Relaxed structures from a DFT study of BCl2 adsorbed on Ni(111)

They can include metastable forms and reference structures, such as a clean host or a free molecule. Learned potentials proposed many of the starting structures, and made any amorphous part.

A slab (BCl2Ni64, net moment 38.7 μB), relaxed in rev-vdW-DF2 with the first 32 atoms held:
67
Lattice="9.8909 0 0 -4.9455 8.5658 0 0 0 22.5" pbc="T T F"
Ni 0 0 6
Ni 2.473 0 6
Ni 4.946 0 6
Ni 7.418 0 6
Ni -1.236 2.141 6
Ni 1.236 2.141 6
Ni 3.709 2.141 6
Ni 6.182 2.141 6
Ni -2.473 4.283 6
Ni 0 4.283 6
Ni 2.473 4.283 6
Ni 4.946 4.283 6
Ni -3.709 6.424 6
Ni -1.236 6.424 6
Ni 1.236 6.424 6
Ni 3.709 6.424 6
Ni 0 1.428 8.019
Ni 2.473 1.428 8.019
Ni 4.946 1.428 8.019
Ni 7.418 1.428 8.019
Ni -1.236 3.569 8.019
Ni 1.236 3.569 8.019
Ni 3.709 3.569 8.019
Ni 6.182 3.569 8.019
Ni -2.473 5.71 8.019
Ni 0 5.71 8.019
Ni 2.473 5.71 8.019
Ni 4.946 5.71 8.019
Ni -3.709 7.852 8.019
Ni -1.236 7.852 8.019
Ni 1.236 7.852 8.019
Ni 3.709 7.852 8.019
Ni 1.243 0.711 10.027
Ni 3.711 0.713 10.029
Ni 6.186 0.707 10.027
Ni 8.66 0.711 10.03
Ni 0.005 2.85 10.017
Ni 4.949 2.853 10.03
Ni 7.426 2.855 10.027
Ni -1.233 5.004 10.036
Ni 1.242 4.993 10.027
Ni 6.183 4.995 10.029
Ni -0.005 7.132 10.036
Ni 2.48 7.137 10.017
Ni 4.952 7.134 10.027
Ni 2.474 2.867 10.052
Ni 3.7 4.99 10.052
Ni -2.456 7.128 10.056
Ni 2.472 0.007 12.026
Ni 4.951 0.017 12.018
Ni -1.234 2.141 12.022
Ni 1.227 2.125 12.017
Ni 3.716 2.138 12.025
Ni 6.187 2.138 12.027
Ni -0.004 4.269 12.032
Ni 4.952 4.278 12.025
Ni 7.406 4.269 12.018
Ni 1.247 6.435 12.032
Ni 3.719 6.441 12.017
Ni 6.176 6.421 12.026
Ni -4.944 8.565 12.028
Ni 2.474 8.564 12.023
Ni 2.476 4.281 12.136
Ni -1.239 6.426 12.133
B 0.62 5.352 13.566
Cl 1.957 4.58 14.57
Cl -0.719 6.126 14.566

A slab (BCl2Ni64, net moment 38.7 μB), relaxed in rev-vdW-DF2 with the first 32 atoms held:
67
Lattice="9.8909 0 0 -4.9455 8.5658 0 0 0 22.5" pbc="T T F"
Ni 0 0 6
Ni 2.473 0 6
Ni 4.946 0 6
Ni 7.418 0 6
Ni -1.236 2.141 6
Ni 1.236 2.141 6
Ni 3.709 2.141 6
Ni 6.182 2.141 6
Ni -2.473 4.283 6
Ni 0 4.283 6
Ni 2.473 4.283 6
Ni 4.946 4.283 6
Ni -3.709 6.424 6
Ni -1.236 6.424 6
Ni 1.236 6.424 6
Ni 3.709 6.424 6
Ni 0 1.428 8.019
Ni 2.473 1.428 8.019
Ni 4.946 1.428 8.019
Ni 7.418 1.428 8.019
Ni -1.236 3.569 8.019
Ni 1.236 3.569 8.019
Ni 3.709 3.569 8.019
Ni 6.182 3.569 8.019
Ni -2.473 5.71 8.019
Ni 0 5.71 8.019
Ni 2.473 5.71 8.019
Ni 4.946 5.71 8.019
Ni -3.709 7.852 8.019
Ni -1.236 7.852 8.019
Ni 1.236 7.852 8.019
Ni 3.709 7.852 8.019
Ni 1.243 0.712 10.027
Ni 3.711 0.714 10.029
Ni 6.186 0.708 10.027
Ni 8.66 0.712 10.03
Ni 0.005 2.851 10.016
Ni 4.949 2.854 10.03
Ni 7.426 2.856 10.027
Ni -1.233 5.005 10.037
Ni 1.242 4.995 10.026
Ni 6.183 4.997 10.029
Ni -0.005 7.133 10.038
Ni 2.48 7.138 10.016
Ni 4.952 7.135 10.027
Ni 2.474 2.869 10.053
Ni 3.7 4.991 10.052
Ni -2.457 7.13 10.057
Ni 0.001 0 12.028
Ni 2.472 0.008 12.026
Ni 4.95 0.02 12.018
Ni 7.419 -0.001 12.022
Ni -1.234 2.143 12.022
Ni 1.227 2.126 12.018
Ni 3.715 2.141 12.025
Ni 6.187 2.14 12.027
Ni -0.006 4.269 12.032
Ni 4.95 4.279 12.025
Ni 7.404 4.27 12.018
Ni 1.246 6.439 12.032
Ni 3.719 6.442 12.017
Ni 6.176 6.422 12.026
Ni 2.472 4.284 12.137
Ni -1.239 6.427 12.138
B 0.623 5.352 13.564
Cl 1.954 4.579 14.574
Cl -0.72 6.131 14.56

A slab (BCl2Ni64, net moment 38.7 μB), relaxed in rev-vdW-DF2 with the first 32 atoms held:
67
Lattice="9.8909 0 0 -4.9455 8.5658 0 0 0 22.5" pbc="T T F"
Ni 0 0 6
Ni 2.473 0 6
Ni 4.946 0 6
Ni 7.418 0 6
Ni -1.236 2.141 6
Ni 1.236 2.141 6
Ni 3.709 2.141 6
Ni 6.182 2.141 6
Ni -2.473 4.283 6
Ni 0 4.283 6
Ni 2.473 4.283 6
Ni 4.946 4.283 6
Ni -3.709 6.424 6
Ni -1.236 6.424 6
Ni 1.236 6.424 6
Ni 3.709 6.424 6
Ni 0 1.428 8.019
Ni 2.473 1.428 8.019
Ni 4.946 1.428 8.019
Ni 7.418 1.428 8.019
Ni -1.236 3.569 8.019
Ni 1.236 3.569 8.019
Ni 3.709 3.569 8.019
Ni 6.182 3.569 8.019
Ni -2.473 5.71 8.019
Ni 0 5.71 8.019
Ni 2.473 5.71 8.019
Ni 4.946 5.71 8.019
Ni -3.709 7.852 8.019
Ni -1.236 7.852 8.019
Ni 1.236 7.852 8.019
Ni 3.709 7.852 8.019
Ni 1.25 0.708 10.036
Ni 6.184 0.709 10.027
Ni 8.656 0.712 10.017
Ni 0.005 2.849 10.027
Ni 2.48 2.854 10.029
Ni 4.947 2.853 10.027
Ni 7.422 2.852 10.03
Ni -1.234 4.996 10.026
Ni 1.243 4.995 10.03
Ni 6.186 4.991 10.017
Ni -2.466 7.144 10.035
Ni 0.008 7.137 10.03
Ni 4.948 7.135 10.026
Ni 3.702 0.704 10.055
Ni 3.718 5.009 10.054
Ni 2.491 7.131 10.054
Ni 0.005 0.012 12.03
Ni 7.417 0.017 12.017
Ni -1.229 2.139 12.023
Ni 3.717 2.146 12.026
Ni 6.188 2.139 12.027
Ni 1.239 2.159 12.019
Ni -2.465 4.282 12.022
Ni 0.005 4.279 12.026
Ni 2.475 4.278 12.025
Ni 4.965 4.264 12.017
Ni -3.69 6.412 12.031
Ni -1.213 6.408 12.019
Ni 1.239 6.42 12.026
Ni 0.014 8.562 12.027
Ni 3.714 6.422 12.137
Ni -2.465 8.564 12.13
B -4.256 7.529 13.565
Cl 4.261 6.742 14.526
Cl -2.95 8.277 14.607

A slab (BCl2Ni64, net moment 38.7 μB), relaxed in rev-vdW-DF2 with the first 32 atoms held:
67
Lattice="9.8909 0 0 -4.9455 8.5658 0 0 0 22.5" pbc="T T F"
Ni 0 0 6
Ni 2.473 0 6
Ni 4.946 0 6
Ni 7.418 0 6
Ni -1.236 2.141 6
Ni 1.236 2.141 6
Ni 3.709 2.141 6
Ni 6.182 2.141 6
Ni -2.473 4.283 6
Ni 0 4.283 6
Ni 2.473 4.283 6
Ni 4.946 4.283 6
Ni -3.709 6.424 6
Ni -1.236 6.424 6
Ni 1.236 6.424 6
Ni 3.709 6.424 6
Ni 0 1.428 8.019
Ni 2.473 1.428 8.019
Ni 4.946 1.428 8.019
Ni 7.418 1.428 8.019
Ni -1.236 3.569 8.019
Ni 1.236 3.569 8.019
Ni 3.709 3.569 8.019
Ni 6.182 3.569 8.019
Ni -2.473 5.71 8.019
Ni 0 5.71 8.019
Ni 2.473 5.71 8.019
Ni 4.946 5.71 8.019
Ni -3.709 7.852 8.019
Ni -1.236 7.852 8.019
Ni 1.236 7.852 8.019
Ni 3.709 7.852 8.019
Ni 1.238 0.712 10.029
Ni 3.713 0.72 10.036
Ni 6.188 0.71 10.027
Ni 4.941 2.849 10.037
Ni 0.007 2.851 10.027
Ni 7.426 2.854 10.017
Ni -1.231 4.993 10.03
Ni 1.243 4.993 10.027
Ni 3.711 4.996 10.029
Ni 6.186 4.99 10.027
Ni -2.465 7.138 10.027
Ni 0.005 7.132 10.017
Ni 4.949 7.136 10.03
Ni 8.646 0.707 10.052
Ni 2.49 2.845 10.057
Ni 2.474 7.149 10.052
Ni 1.231 2.138 12.026
Ni -1.225 2.158 12.017
Ni 6.194 2.151 12.033
Ni -2.471 4.28 12.023
Ni 0.003 4.281 12.028
Ni 2.473 4.289 12.026
Ni 4.952 4.299 12.018
Ni -3.703 6.42 12.027
Ni -1.233 6.424 12.022
Ni 1.228 6.407 12.017
Ni 3.717 6.42 12.025
Ni -4.938 8.56 12.025
Ni -2.483 8.551 12.018
Ni -0.002 8.55 12.033
Ni 3.708 2.142 12.133
Ni 2.477 8.563 12.136
B 5.583 1.059 13.567
Cl 6.919 0.288 14.572
Cl 4.243 1.832 14.566

A slab (BCl2Ni64, net moment 38.7 μB), relaxed in rev-vdW-DF2 with the first 32 atoms held:
67
Lattice="9.8909 0 0 -4.9455 8.5658 0 0 0 22.5" pbc="T T F"
Ni 0 0 6
Ni 2.473 0 6
Ni 4.946 0 6
Ni 7.418 0 6
Ni -1.236 2.141 6
Ni 1.236 2.141 6
Ni 3.709 2.141 6
Ni 6.182 2.141 6
Ni -2.473 4.283 6
Ni 0 4.283 6
Ni 2.473 4.283 6
Ni 4.946 4.283 6
Ni -3.709 6.424 6
Ni -1.236 6.424 6
Ni 1.236 6.424 6
Ni 3.709 6.424 6
Ni 0 1.428 8.019
Ni 2.473 1.428 8.019
Ni 4.946 1.428 8.019
Ni 7.418 1.428 8.019
Ni -1.236 3.569 8.019
Ni 1.236 3.569 8.019
Ni 3.709 3.569 8.019
Ni 6.182 3.569 8.019
Ni -2.473 5.71 8.019
Ni 0 5.71 8.019
Ni 2.473 5.71 8.019
Ni 4.946 5.71 8.019
Ni -3.709 7.852 8.019
Ni -1.236 7.852 8.019
Ni 1.236 7.852 8.019
Ni 3.709 7.852 8.019
Ni 1.238 0.713 10.017
Ni 3.723 0.708 10.036
Ni 8.658 0.709 10.027
Ni 2.478 2.849 10.027
Ni 0.004 2.852 10.029
Ni 4.953 2.855 10.029
Ni 7.42 2.853 10.027
Ni -1.232 4.992 10.017
Ni 1.239 4.996 10.026
Ni 3.716 4.995 10.03
Ni -2.47 7.135 10.027
Ni 0.007 7.144 10.036
Ni 2.481 7.137 10.03
Ni 6.175 0.704 10.055
Ni 6.19 5.009 10.054
Ni 4.964 7.132 10.054
Ni -0.001 0.017 12.017
Ni 2.478 0.013 12.03
Ni -1.23 2.14 12.026
Ni 1.244 2.139 12.023
Ni 6.19 2.146 12.026
Ni 3.712 2.159 12.019
Ni -2.453 4.264 12.016
Ni 0.008 4.282 12.022
Ni 2.478 4.279 12.026
Ni 4.948 4.279 12.025
Ni -1.217 6.412 12.032
Ni 1.26 6.408 12.02
Ni 3.712 6.42 12.026
Ni 2.487 8.562 12.027
Ni 4.954 0 12.131
Ni -3.704 6.422 12.136
B -1.768 7.539 13.563
Cl -3.144 6.742 14.518
Cl -0.469 8.284 14.616
